Relaxed structures from a DFT study of an adatom of Sb on free-standing monolayer h-BN

They can include metastable forms and reference structures, such as a clean host or a free molecule. Learned potentials proposed many of the starting structures, and made any amorphous part.

A slab (B81N81Sb, charge +2, net moment 1 μB), relaxed in r2SCAN+rVV10:
163
Lattice="22.4948 0 0 -11.2474 19.4811 0 0 0 16" pbc="T T F"
N 9.994 1.437 6.648
N 12.493 1.437 6.629
N 14.992 1.438 6.639
B 11.243 2.16 6.639
B 13.741 2.159 6.631
N 11.243 3.602 6.644
N 13.742 3.602 6.632
B 12.491 4.324 6.634
B 14.989 4.326 6.638
N 12.493 5.767 6.632
N 14.991 5.767 6.632
B 11.243 6.489 6.642
B 13.742 6.488 6.624
B 16.238 6.49 6.64
N 11.243 7.931 6.634
N 13.742 7.931 6.615
N 16.241 7.931 6.626
B 9.994 8.652 6.647
B 12.492 8.652 6.617
B 14.992 8.653 6.611
B 17.491 8.653 6.635
N -5.003 10.095 6.619
N 9.994 10.095 6.636
N 12.493 10.095 6.607
N 14.992 10.095 6.6
B -3.753 10.818 6.628
B 8.743 10.815 6.647
B 11.243 10.816 6.616
B 13.743 10.815 6.598
B 16.241 10.816 6.602
N -6.253 12.26 6.596
N -3.753 12.26 6.615
N -1.254 12.259 6.643
N 8.744 12.259 6.638
N 11.243 12.259 6.613
N 13.743 12.259 6.595
B -5.003 12.981 6.603
B -2.504 12.981 6.623
B -0.004 12.982 6.645
B 7.494 12.98 6.646
B 9.994 12.977 6.627
B 12.492 12.977 6.607
B 14.993 12.98 6.596
N -7.503 14.424 6.609
N -5.004 14.425 6.607
N -2.504 14.425 6.617
N -0.004 14.424 6.631
N 2.495 14.425 6.642
N 4.995 14.424 6.647
N 7.494 14.424 6.645
N 9.993 14.423 6.638
N 12.493 14.423 6.624
B -6.253 15.144 6.617
B -3.753 15.147 6.615
B -1.254 15.146 6.622
B 1.245 15.146 6.631
B 3.745 15.146 6.64
B 6.244 15.144 6.647
B 11.243 15.137 6.649
B 13.744 15.14 6.63
N -6.255 16.59 6.645
N -3.755 16.59 6.628
N -1.254 16.589 6.621
N 1.246 16.589 6.624
N 3.746 16.59 6.635
B -5.002 17.31 6.648
B -2.504 17.311 6.629
B -0.004 17.311 6.622
B 2.495 17.31 6.627
B 4.993 17.31 6.646
N -2.504 18.754 6.643
N -0.004 18.754 6.626
N 2.496 18.754 6.626
B -1.253 19.475 6.638
B 1.244 19.475 6.625
B 3.743 19.476 6.637
N 4.996 1.438 6.744
N 7.495 1.438 6.687
N 17.49 1.438 6.69
B 6.251 2.161 6.721
B 8.745 2.16 6.672
B 16.236 2.161 6.66
B 18.726 2.165 6.74
N 6.246 3.603 6.736
N 8.745 3.602 6.683
N 16.241 3.603 6.658
N 18.739 3.603 6.734
B 7.498 4.326 6.71
B 9.995 4.323 6.662
B 17.484 4.328 6.685
N -2.506 5.767 6.736
N 7.495 5.767 6.711
N 9.994 5.767 6.663
N 17.49 5.767 6.67
B 6.249 6.49 6.73
B 8.745 6.489 6.682
B 18.737 6.492 6.689
N -3.754 7.931 6.667
N -1.254 7.929 6.72
N 3.746 7.931 6.747
N 6.246 7.932 6.717
N 8.744 7.931 6.674
B -2.505 8.653 6.68
B -0.004 8.654 6.722
B 2.497 8.653 6.737
B 4.996 8.654 6.722
B 7.495 8.654 6.688
N -2.504 10.095 6.656
N -0.004 10.094 6.693
N 2.495 10.095 6.709
N 4.995 10.096 6.7
N 7.494 10.095 6.672
B -1.254 10.816 6.664
B 1.245 10.817 6.69
B 3.745 10.818 6.694
B 6.245 10.816 6.677
N 1.245 12.259 6.665
N 3.745 12.26 6.671
N 6.244 12.26 6.66
B 2.496 12.981 6.659
B 4.994 12.981 6.659
B 8.742 15.139 6.651
N -8.753 16.588 6.671
N 6.246 16.589 6.654
N 8.744 16.587 6.681
N 11.243 16.587 6.698
B -7.501 17.306 6.681
B 7.492 17.306 6.682
B 9.991 17.293 6.721
B 12.495 17.294 6.719
N -7.505 18.755 6.733
N -5.004 18.755 6.676
N 4.996 18.755 6.652
N 7.496 18.754 6.715
B -6.248 19.476 6.717
B -3.752 19.477 6.667
B 6.239 19.475 6.684
N 2.498 1.437 6.847
N 19.988 1.437 6.815
B 3.761 2.165 6.793
N -1.257 3.603 6.849
N 3.748 3.603 6.801
B -0.005 4.335 6.847
B 2.509 4.334 6.821
B 5.003 4.328 6.765
B 19.978 4.333 6.767
N -0.005 5.764 6.8
N 2.497 5.767 6.795
N 4.997 5.767 6.76
B -1.257 6.492 6.752
B 1.248 6.492 6.784
B 3.75 6.493 6.767
N 1.246 7.93 6.751
N -10.002 18.75 6.809
N 9.992 18.75 6.806
B -8.742 19.468 6.799
B 8.732 19.468 6.781
B 1.287 2.181 6.929
B 21.198 2.181 6.908
N 1.248 3.603 6.877
B 11.242 19.425 6.891
N -0.007 1.432 7.137
Sb -0.017 1.403 9.405

A slab (B81N81Sb, charge +2, net moment 3 μB), relaxed in r2SCAN+rVV10:
163
Lattice="22.4948 0 0 -11.2474 19.4811 0 0 0 16" pbc="T T F"
N 11.248 7.937 6.55
B 7.5 0.001 6.63
B 9.999 0 6.585
B 12.496 0 6.585
B 14.995 0.001 6.629
N 7.498 1.444 6.631
N 9.998 1.443 6.584
N 12.497 1.443 6.584
N 14.997 1.444 6.63
B 8.749 2.165 6.6
B 11.248 2.166 6.577
B 13.746 2.165 6.599
N 8.749 3.608 6.591
N 11.248 3.608 6.569
N 13.746 3.608 6.59
B 7.501 4.331 6.611
B 9.999 4.329 6.571
B 12.496 4.329 6.571
B 14.994 4.331 6.61
N 7.499 5.773 6.595
N 9.998 5.772 6.561
N 12.497 5.772 6.561
N 14.996 5.773 6.594
B 6.252 6.495 6.612
B 8.749 6.494 6.57
B 11.248 6.495 6.554
B 13.746 6.494 6.569
B 16.243 6.495 6.61
N -3.75 7.936 6.63
N 3.75 7.936 6.632
N 6.249 7.937 6.592
N 8.748 7.937 6.561
N 13.747 7.937 6.56
N 16.246 7.937 6.591
B -5 8.659 6.6
B -2.501 8.659 6.63
B 0 8.66 6.646
B 2.501 8.659 6.631
B 5 8.659 6.601
B 7.499 8.659 6.571
B 9.999 8.658 6.554
B 12.496 8.658 6.554
B 14.996 8.659 6.57
N -4.999 10.101 6.584
N -2.499 10.1 6.6
N 0 10.1 6.609
N 2.5 10.1 6.601
N 4.999 10.101 6.585
N 7.498 10.101 6.569
N 9.998 10.101 6.56
N 12.497 10.101 6.56
N 14.997 10.101 6.569
B -6.249 10.822 6.576
B -3.749 10.824 6.586
B -1.249 10.822 6.594
B 1.249 10.822 6.594
B 3.749 10.824 6.586
B 6.25 10.822 6.577
B 8.747 10.822 6.571
B 11.248 10.822 6.568
B 13.748 10.822 6.57
N -6.249 12.266 6.583
N -3.749 12.266 6.578
N -1.25 12.265 6.576
N 1.25 12.265 6.577
N 3.749 12.266 6.579
N 6.249 12.266 6.584
N 8.748 12.265 6.59
N 11.248 12.265 6.593
N 13.747 12.265 6.59
B -7.498 12.986 6.599
B -4.998 12.987 6.585
B -2.5 12.987 6.575
B 0 12.988 6.572
B 2.5 12.987 6.575
B 4.998 12.987 6.586
B 7.498 12.986 6.599
B 9.998 12.983 6.61
B 12.497 12.983 6.61
N -7.499 14.43 6.629
N -5 14.431 6.599
N -2.5 14.431 6.576
N 0 14.43 6.567
N 2.5 14.431 6.576
N 5 14.431 6.6
N 7.499 14.43 6.63
B -6.249 15.15 6.629
B -3.749 15.153 6.593
B -1.249 15.152 6.571
B 1.249 15.152 6.572
B 3.75 15.153 6.593
B 6.249 15.15 6.629
N -3.751 16.596 6.607
N -1.25 16.595 6.576
N 1.25 16.595 6.576
N 3.751 16.596 6.607
B -4.998 17.316 6.644
B -2.5 17.316 6.593
B 0 17.317 6.575
B 2.5 17.317 6.593
B 4.998 17.316 6.644
N -2.5 18.76 6.6
N 0 18.76 6.578
N 2.5 18.76 6.599
B 5.004 0 6.714
B 17.491 0 6.714
N 5 1.444 6.72
N 17.495 1.444 6.719
B 6.255 2.167 6.667
B 16.24 2.167 6.666
N 6.25 3.609 6.655
N 16.245 3.609 6.654
B 5.007 4.334 6.686
B 17.488 4.334 6.684
N -2.501 5.773 6.72
N 2.501 5.773 6.722
N 5.001 5.773 6.656
N 17.494 5.773 6.654
B -1.252 6.498 6.716
B 1.253 6.498 6.716
B 3.754 6.498 6.668
B 18.741 6.498 6.666
N -1.25 7.935 6.664
N 1.25 7.935 6.665
N 9.998 14.429 6.653
N 12.497 14.429 6.653
B 8.747 15.145 6.666
B 11.247 15.143 6.684
B 13.748 15.146 6.665
N -8.748 16.593 6.718
N -6.25 16.596 6.662
N 6.25 16.596 6.663
N 8.748 16.593 6.719
B -7.496 17.312 6.714
B 7.496 17.312 6.715
N -5 18.761 6.663
N 5 18.761 6.662
B 3.765 2.171 6.774
B 18.73 2.171 6.773
N 3.752 3.609 6.752
N 18.743 3.609 6.751
B 0 4.342 6.835
B 2.513 4.339 6.775
B 19.982 4.339 6.774
N 0 5.77 6.762
N 11.247 16.592 6.751
B 9.996 17.299 6.773
B 12.499 17.299 6.772
N -7.5 18.761 6.759
N 7.5 18.761 6.76
B -8.737 19.475 6.833
B 8.737 19.475 6.834
N 2.503 1.444 6.862
N 19.992 1.444 6.863
B 1.292 2.189 6.943
B 21.203 2.189 6.943
N -1.252 3.61 6.864
N 1.253 3.61 6.864
N -9.997 18.756 6.861
N 9.997 18.756 6.863
B 11.247 19.432 6.943
N 0 1.443 7.181
Sb 0.005 1.44 9.45

A slab (B81N81Sb, charge +1, net moment 2 μB), relaxed in r2SCAN+rVV10:
163
Lattice="22.4948 0 0 -11.2474 19.4811 0 0 0 16" pbc="T T F"
B 9.999 0.001 6.631
B 12.496 0.001 6.63
N 9.998 1.444 6.629
N 12.497 1.444 6.629
B 8.751 2.166 6.64
B 11.247 2.166 6.623
B 13.743 2.166 6.64
N 8.749 3.608 6.634
N 11.247 3.608 6.618
N 13.746 3.608 6.633
B 7.504 4.332 6.648
B 9.999 4.331 6.619
B 12.495 4.331 6.619
B 14.991 4.332 6.648
N 7.499 5.773 6.637
N 9.998 5.773 6.612
N 12.497 5.773 6.612
N 14.995 5.773 6.636
B 6.254 6.497 6.648
B 8.751 6.495 6.618
B 11.247 6.495 6.607
B 13.744 6.495 6.617
B 16.241 6.497 6.648
N 6.25 7.937 6.634
N 8.749 7.937 6.612
N 11.247 7.937 6.604
N 13.746 7.937 6.611
N 16.245 7.937 6.633
B 5.002 8.66 6.641
B 7.501 8.659 6.619
B 9.998 8.658 6.607
B 12.496 8.658 6.606
B 14.994 8.659 6.618
B 17.492 8.66 6.64
N -5 10.101 6.628
N -2.5 10.1 6.642
N 0 10.099 6.649
N 2.5 10.1 6.642
N 5 10.101 6.629
N 7.499 10.101 6.618
N 9.998 10.101 6.612
N 12.497 10.101 6.611
N 14.996 10.101 6.616
B -6.25 10.822 6.622
B -3.751 10.823 6.63
B -1.25 10.823 6.638
B 1.25 10.823 6.638
B 3.75 10.823 6.631
B 6.25 10.822 6.623
B 8.749 10.82 6.619
B 11.247 10.82 6.617
B 13.746 10.82 6.618
N -6.249 12.265 6.628
N -3.75 12.265 6.625
N -1.25 12.265 6.626
N 1.25 12.265 6.626
N 3.75 12.265 6.626
N 6.249 12.265 6.629
N 8.748 12.265 6.634
N 11.247 12.264 6.636
N 13.746 12.265 6.633
B -4.999 12.986 6.63
B -2.5 12.987 6.624
B 0 12.987 6.623
B 2.5 12.987 6.624
B 4.999 12.986 6.631
B 7.498 12.983 6.64
B 9.998 12.981 6.648
B 12.497 12.981 6.648
B 14.997 12.983 6.639
N -5 14.43 6.642
N -2.5 14.43 6.626
N 0 14.43 6.62
N 2.5 14.43 6.625
N 5 14.431 6.642
B -3.749 15.151 6.638
B -1.25 15.152 6.623
B 1.25 15.152 6.622
B 3.749 15.151 6.637
N -3.751 16.596 6.649
N -1.25 16.595 6.626
N 1.25 16.595 6.625
N 3.751 16.596 6.648
B -2.499 17.316 6.638
B 0 17.317 6.624
B 2.498 17.317 6.637
N -2.5 18.76 6.642
N 0 18.76 6.626
N 2.5 18.76 6.641
B 5.006 0 6.725
B 7.502 0.001 6.663
B 14.993 0.001 6.662
B 17.489 0 6.725
N 5 1.444 6.727
N 7.499 1.444 6.663
N 14.996 1.444 6.662
N 17.494 1.444 6.726
B 6.257 2.168 6.688
B 16.238 2.168 6.688
N 6.25 3.609 6.679
N 16.244 3.609 6.679
B 5.009 4.335 6.701
B 17.485 4.335 6.701
N -2.502 5.773 6.726
N 2.502 5.773 6.726
N 5.001 5.773 6.679
N 17.494 5.773 6.679
B -1.254 6.5 6.724
B 1.254 6.5 6.725
B 3.756 6.499 6.688
B 18.738 6.499 6.688
N -3.751 7.937 6.662
N -1.25 7.935 6.687
N 1.25 7.934 6.688
N 3.75 7.936 6.663
B -2.502 8.661 6.663
B 0 8.661 6.675
B 2.502 8.661 6.663
N -7.499 14.429 6.662
N 7.499 14.429 6.662
N 9.998 14.428 6.679
N 12.497 14.428 6.679
B -6.248 15.148 6.663
B 6.248 15.148 6.663
B 8.747 15.143 6.688
B 11.247 15.14 6.702
B 13.748 15.143 6.688
N -8.748 16.593 6.727
N -6.251 16.595 6.688
N 6.251 16.596 6.687
N 8.748 16.593 6.727
B -7.495 17.31 6.726
B -4.997 17.315 6.675
B 4.997 17.315 6.674
B 7.495 17.31 6.725
N -5 18.761 6.688
N 5 18.761 6.687
N 2.502 1.444 6.841
N 19.992 1.444 6.841
B 3.767 2.171 6.767
B 18.727 2.172 6.768
N -1.253 3.61 6.841
N 1.252 3.61 6.841
N 3.752 3.609 6.75
N 18.743 3.609 6.751
B 0 4.343 6.817
B 2.515 4.341 6.767
B 19.98 4.341 6.767
N 0 5.77 6.759
N 11.247 16.592 6.752
B 9.995 17.297 6.768
B 12.5 17.297 6.769
N -9.997 18.756 6.843
N -7.5 18.761 6.76
N 7.5 18.761 6.76
N 9.997 18.756 6.842
B -8.736 19.474 6.819
B 8.736 19.474 6.819
B 1.295 2.191 6.915
B 21.2 2.191 6.915
B 11.247 19.429 6.916
N 0 1.443 7.15
Sb -0.001 1.444 9.396

A slab (B81N81Sb, charge +1, net moment 4 μB), relaxed in r2SCAN+rVV10:
163
Lattice="22.4948 0 0 -11.2474 19.4811 0 0 0 16" pbc="T T F"
B 2.492 0.004 0.014
B 4.992 0.004 0.033
B 7.491 0.004 0.042
B 9.991 0.004 0.046
B 12.49 0.004 0.048
B 17.489 0.004 0.049
B 19.989 0.004 0.038
B 22.488 0.004 0.015
N -0.007 1.447 0.005
N 2.493 1.447 0.006
N 4.992 1.447 0.032
N 7.491 1.447 0.042
N 9.991 1.447 0.045
N 12.49 1.447 0.047
N 14.99 1.447 0.05
N 17.489 1.447 0.048
N 19.989 1.447 0.036
B 1.243 2.168 0.012
B 3.742 2.168 0.023
B 6.242 2.168 0.039
B 8.741 2.168 0.044
B 11.24 2.168 0.046
B 13.74 2.168 0.048
B 16.239 2.168 0.049
B 18.739 2.168 0.044
B 21.238 2.168 0.025
N -1.257 3.611 0.034
N 1.243 3.611 0.026
N 3.742 3.611 0.032
N 6.242 3.611 0.04
N 8.741 3.611 0.044
N 11.24 3.611 0.045
N 13.74 3.611 0.047
N 16.239 3.611 0.049
N 18.739 3.611 0.045
B -0.007 4.333 0.034
B 2.492 4.333 0.033
B 4.992 4.333 0.039
B 7.491 4.333 0.043
B 9.991 4.333 0.044
B 12.49 4.333 0.046
B 14.99 4.333 0.048
B 17.489 4.333 0.048
B 19.989 4.333 0.043
N -2.506 5.776 0.046
N -0.007 5.776 0.042
N 2.492 5.776 0.041
N 4.992 5.776 0.043
N 7.491 5.776 0.044
N 9.991 5.776 0.044
N 12.49 5.776 0.045
N 14.99 5.776 0.047
N 17.489 5.776 0.048
B -1.257 6.497 0.045
B 1.243 6.497 0.043
B 3.742 6.497 0.043
B 6.242 6.497 0.044
B 8.741 6.497 0.044
B 11.24 6.497 0.045
B 13.74 6.497 0.046
B 16.239 6.497 0.047
B 18.739 6.497 0.048
N -3.756 7.94 0.048
N -1.257 7.94 0.047
N 1.243 7.94 0.046
N 3.742 7.94 0.046
N 6.242 7.94 0.046
N 8.741 7.94 0.045
N 11.24 7.94 0.045
N 13.74 7.94 0.046
N 16.239 7.94 0.047
B -2.506 8.662 0.048
B -0.007 8.662 0.047
B 2.492 8.662 0.047
B 4.992 8.662 0.047
B 7.491 8.662 0.046
B 9.991 8.662 0.045
B 12.49 8.662 0.045
B 14.99 8.662 0.046
B 17.489 8.662 0.047
N -5.006 10.105 0.047
N -2.506 10.105 0.047
N -0.007 10.105 0.047
N 2.492 10.105 0.047
N 4.992 10.105 0.048
N 7.491 10.105 0.047
N 9.991 10.105 0.046
N 12.49 10.105 0.046
N 14.99 10.105 0.046
B -3.756 10.826 0.047
B -1.257 10.826 0.047
B 1.243 10.826 0.047
B 3.742 10.826 0.048
B 6.242 10.826 0.048
B 8.741 10.826 0.048
B 11.24 10.826 0.047
B 13.74 10.826 0.046
B 16.239 10.826 0.047
N -6.256 12.269 0.046
N -3.756 12.269 0.047
N -1.257 12.269 0.047
N 1.243 12.269 0.047
N 3.742 12.269 0.048
N 6.242 12.269 0.049
N 8.741 12.269 0.049
N 11.24 12.269 0.047
N 13.74 12.269 0.046
B -5.006 12.991 0.046
B -2.506 12.991 0.046
B -0.007 12.991 0.047
B 2.492 12.991 0.048
B 4.992 12.991 0.049
B 7.491 12.991 0.05
B 9.991 12.991 0.048
B 12.49 12.991 0.046
B 14.99 12.991 0.046
N -7.505 14.434 0.045
N -5.006 14.434 0.046
N -2.506 14.434 0.046
N -0.007 14.434 0.047
N 2.493 14.434 0.048
N 9.991 14.434 0.048
N 12.49 14.434 0.045
B -6.256 15.156 0.044
B -3.756 15.156 0.045
B -1.257 15.156 0.046
B 1.243 15.156 0.048
B 3.742 15.156 0.05
B 8.741 15.156 0.048
B 11.24 15.156 0.044
B 13.74 15.156 0.042
N -8.755 16.599 0.036
N -6.256 16.599 0.041
N -3.756 16.599 0.045
N -1.257 16.599 0.046
N 1.243 16.599 0.048
N 8.741 16.599 0.046
N 11.241 16.599 0.037
B -7.505 17.32 0.035
B -5.006 17.32 0.042
B -2.506 17.32 0.045
B -0.007 17.32 0.047
B 2.492 17.32 0.049
B 7.491 17.32 0.048
B 9.991 17.32 0.038
B 12.49 17.32 0.028
N -10.005 18.763 0.01
N -7.505 18.763 0.027
N -5.006 18.763 0.04
N -2.506 18.763 0.045
N -0.007 18.763 0.047
N 2.493 18.763 0.049
N 7.491 18.763 0.046
N 9.991 18.763 0.03
B 14.99 0.004 0.05
N 4.992 14.434 0.05
N 7.491 14.434 0.05
B 6.242 15.156 0.051
N 3.742 16.599 0.05
N 6.242 16.599 0.051
B 4.992 17.32 0.051
N 4.992 18.763 0.051
Sb 1.142 0.855 3.667

A slab (B81N81Sb, net moment 3 μB), relaxed in r2SCAN+rVV10:
163
Lattice="22.4948 0 0 -11.2474 19.4811 0 0 0 16" pbc="T T F"
B 0 -0.001 6.247
B 2.5 -0.001 6.247
N 0 1.443 6.237
N 2.5 1.443 6.237
N 4.999 1.443 6.247
N 19.996 1.443 6.247
B -1.249 2.164 6.238
B 1.25 2.163 6.227
B 3.749 2.164 6.238
B 6.249 2.164 6.25
B 18.746 2.164 6.25
N -1.249 3.607 6.228
N 1.25 3.607 6.208
N 3.749 3.607 6.229
N 6.249 3.607 6.247
N 18.746 3.607 6.247
B -2.499 4.329 6.238
B 0 4.328 6.213
B 2.5 4.328 6.214
B 4.999 4.329 6.238
N -2.499 5.772 6.237
N 0 5.772 6.207
N 2.5 5.772 6.209
N 4.999 5.772 6.238
B -3.749 6.493 6.247
B -1.25 6.494 6.227
B 1.25 6.494 6.213
B 3.75 6.493 6.228
B 6.249 6.493 6.247
N -3.749 7.936 6.25
N -1.249 7.936 6.237
N 1.25 7.936 6.229
N 3.75 7.936 6.238
N 6.249 7.936 6.25
B -2.499 8.658 6.247
B 0 8.658 6.238
B 2.5 8.658 6.238
B 4.999 8.658 6.247
N 0 10.101 6.248
N 2.5 10.101 6.248
N -9.997 18.759 6.249
B 4.999 -0.001 6.252
B 7.499 0 6.256
B 9.998 0 6.258
B 12.497 -0.001 6.259
B 14.997 0 6.258
B 17.496 0 6.256
B 19.996 -0.001 6.252
N 7.498 1.443 6.255
N 9.998 1.443 6.258
N 12.497 1.443 6.259
N 14.997 1.443 6.258
N 17.496 1.443 6.255
B 8.748 2.164 6.256
B 11.248 2.164 6.258
B 13.747 2.164 6.258
B 16.247 2.164 6.256
N 8.748 3.607 6.256
N 11.248 3.607 6.258
N 13.747 3.607 6.258
N 16.247 3.607 6.256
B 7.499 4.329 6.252
B 9.998 4.329 6.257
B 12.497 4.329 6.259
B 14.997 4.329 6.257
B 17.496 4.329 6.252
N 7.499 5.772 6.252
N 9.998 5.772 6.257
N 12.497 5.772 6.259
N 14.997 5.772 6.257
N 17.496 5.772 6.252
B 8.748 6.493 6.255
B 11.248 6.493 6.258
B 13.747 6.493 6.258
B 16.247 6.493 6.256
N 8.748 7.936 6.256
N 11.248 7.936 6.258
N 13.747 7.936 6.258
N 16.247 7.936 6.256
B -4.999 8.658 6.254
B 7.499 8.658 6.254
B 9.998 8.658 6.258
B 12.497 8.658 6.258
B 14.997 8.658 6.258
N -4.999 10.101 6.256
N -2.499 10.101 6.252
N 4.999 10.101 6.252
N 7.499 10.101 6.256
N 9.998 10.101 6.258
N 12.497 10.101 6.258
N 14.997 10.101 6.258
B -6.248 10.822 6.258
B -3.749 10.822 6.256
B -1.249 10.822 6.252
B 1.25 10.822 6.25
B 3.749 10.822 6.252
B 6.249 10.822 6.256
B 8.748 10.822 6.258
B 11.248 10.822 6.258
B 13.747 10.822 6.258
N -6.248 12.265 6.258
N -3.749 12.265 6.257
N -1.249 12.265 6.256
N 1.25 12.265 6.255
N 3.749 12.265 6.256
N 6.249 12.265 6.257
N 8.748 12.265 6.258
N 11.248 12.265 6.258
N 13.747 12.265 6.258
B -7.498 12.987 6.258
B -4.999 12.987 6.258
B -2.499 12.987 6.257
B 0 12.987 6.256
B 2.5 12.987 6.257
B 4.999 12.987 6.257
B 7.499 12.987 6.258
B 9.998 12.987 6.258
B 12.497 12.987 6.258
N -7.498 14.43 6.258
N -4.999 14.43 6.259
N -2.499 14.43 6.258
N 0 14.43 6.258
N 2.5 14.43 6.258
N 4.999 14.43 6.258
N 7.499 14.43 6.258
N 9.998 14.43 6.258
N 12.497 14.43 6.258
B -8.748 15.151 6.257
B -6.248 15.151 6.258
B -3.749 15.151 6.259
B -1.249 15.151 6.259
B 1.25 15.151 6.258
B 3.749 15.151 6.259
B 6.249 15.151 6.259
B 8.748 15.151 6.258
B 11.248 15.151 6.257
N -8.748 16.595 6.256
N -6.248 16.595 6.257
N -3.749 16.595 6.258
N -1.249 16.595 6.259
N 1.25 16.594 6.259
N 3.749 16.595 6.259
N 6.249 16.595 6.258
N 8.748 16.595 6.257
N 11.248 16.595 6.256
B -9.997 17.316 6.254
B -7.498 17.316 6.255
B -4.999 17.316 6.257
B -2.499 17.316 6.258
B 0 17.316 6.259
B 2.5 17.316 6.259
B 4.999 17.316 6.258
B 7.499 17.316 6.257
B 9.998 17.316 6.255
N -7.498 18.759 6.252
N -4.999 18.759 6.256
N -2.499 18.759 6.258
N 0 18.759 6.259
N 2.5 18.759 6.259
N 4.999 18.759 6.258
N 7.499 18.759 6.256
N 9.998 18.759 6.252
Sb 1.199 5.061 9.793

A slab (B81N81Sb, charge +1, net moment 2 μB), relaxed in HSE06:
163
Lattice="22.4557 0 0 -11.2278 19.4472 0 0 0 16" pbc="T T F"
B 7.488 0.001 0.035
B 9.981 0.001 0.034
B 12.474 0.001 0.034
B 14.967 0.001 0.035
N 7.486 1.442 0.029
N 9.98 1.441 0.027
N 12.475 1.441 0.027
N 14.97 1.442 0.028
B 6.246 2.164 0.034
B 8.736 2.163 0.024
B 11.228 2.162 0.024
B 13.72 2.163 0.023
B 16.21 2.164 0.034
N 6.239 3.602 0.028
N 8.734 3.602 0.019
N 11.228 3.602 0.019
N 13.722 3.602 0.019
N 16.217 3.602 0.027
B 5 4.327 0.038
B 7.491 4.325 0.019
B 9.982 4.323 0.017
B 12.474 4.323 0.017
B 14.965 4.325 0.019
B 17.456 4.327 0.038
N 4.992 5.763 0.028
N 7.486 5.763 0.016
N 9.981 5.763 0.016
N 12.475 5.763 0.017
N 14.969 5.763 0.017
N 17.464 5.763 0.028
B 3.749 6.488 0.034
B 6.243 6.486 0.019
B 8.735 6.484 0.016
B 11.228 6.483 0.017
B 13.72 6.484 0.016
B 16.213 6.485 0.02
B 18.706 6.488 0.035
N -3.744 7.923 0.03
N -1.248 7.921 0.044
N 1.248 7.921 0.044
N 3.744 7.923 0.029
N 6.239 7.923 0.019
N 8.733 7.923 0.017
N 11.228 7.923 0.017
N 13.722 7.923 0.018
N 16.217 7.923 0.021
B -4.993 8.645 0.026
B -2.498 8.646 0.036
B 0 8.645 0.043
B 2.498 8.646 0.035
B 4.993 8.645 0.023
B 7.488 8.644 0.017
B 9.981 8.643 0.017
B 12.475 8.643 0.018
B 14.968 8.644 0.019
N -4.991 10.083 0.029
N -2.495 10.083 0.038
N 0 10.082 0.043
N 2.496 10.083 0.037
N 4.991 10.083 0.027
N 7.486 10.083 0.019
N 9.981 10.083 0.017
N 12.475 10.083 0.018
N 14.97 10.083 0.022
B -6.239 10.803 0.026
B -3.744 10.804 0.036
B -1.248 10.805 0.043
B 1.248 10.805 0.042
B 3.744 10.804 0.033
B 6.239 10.803 0.024
B 8.734 10.802 0.018
B 11.228 10.801 0.017
B 13.722 10.802 0.02
N -6.238 12.244 0.029
N -3.743 12.244 0.04
N -1.248 12.244 0.048
N 1.248 12.244 0.048
N 3.743 12.244 0.038
N 6.238 12.244 0.027
N 8.733 12.243 0.019
N 11.228 12.243 0.018
N 13.723 12.243 0.021
B -7.485 12.961 0.026
B -4.99 12.964 0.036
B -2.495 12.965 0.046
B 0 12.965 0.05
B 2.495 12.965 0.045
B 4.99 12.963 0.033
B 7.485 12.961 0.023
B 9.98 12.959 0.019
B 12.476 12.959 0.02
N -7.486 14.404 0.03
N -4.991 14.406 0.038
N -2.496 14.405 0.048
N 2.496 14.405 0.048
N 4.991 14.405 0.037
N 7.486 14.404 0.028
N 9.981 14.403 0.027
N 12.475 14.403 0.028
B -6.237 15.122 0.036
B -3.742 15.125 0.043
B 1.247 15.126 0.05
B 3.742 15.125 0.042
B 6.237 15.122 0.034
B 8.732 15.117 0.033
B 11.228 15.114 0.038
B 13.724 15.117 0.034
N -6.24 16.567 0.044
N -3.744 16.567 0.043
N -1.248 16.567 0.048
N 1.248 16.567 0.048
N 3.744 16.567 0.043
N 6.24 16.567 0.043
B -4.988 17.285 0.043
B -2.494 17.286 0.043
B 0 17.287 0.045
B 2.494 17.286 0.042
B 4.988 17.285 0.042
N -4.992 18.728 0.043
N -2.496 18.728 0.037
N 0 18.728 0.039
N 2.496 18.728 0.037
N 4.992 18.728 0.043
B 4.997 0 0.059
B 17.459 0 0.058
N 4.991 1.442 0.055
N 17.465 1.442 0.054
B 3.759 2.168 0.085
B 18.696 2.168 0.085
N 3.745 3.603 0.071
N 18.711 3.602 0.07
B 0 4.335 0.132
B 2.51 4.333 0.086
B 19.946 4.333 0.086
N -2.497 5.762 0.056
N 0 5.759 0.083
N 2.497 5.762 0.055
B -1.251 6.488 0.06
B 1.251 6.488 0.059
N 0 14.405 0.053
B -1.247 15.126 0.05
N -8.734 16.565 0.054
N 8.734 16.565 0.054
N 11.228 16.564 0.069
B -7.482 17.281 0.058
B 7.482 17.28 0.058
B 9.978 17.268 0.084
B 12.478 17.268 0.084
N -7.488 18.728 0.081
N 7.488 18.728 0.081
B -8.721 19.441 0.131
B 8.721 19.441 0.131
N 2.497 1.442 0.154
N 19.959 1.442 0.154
B 1.29 2.185 0.228
B 21.166 2.185 0.228
N -1.25 3.602 0.155
N 1.25 3.602 0.154
N -9.981 18.725 0.153
N 9.981 18.725 0.153
B 11.228 19.398 0.227
N 0 1.44 0.471
Sb 0 1.44 2.722
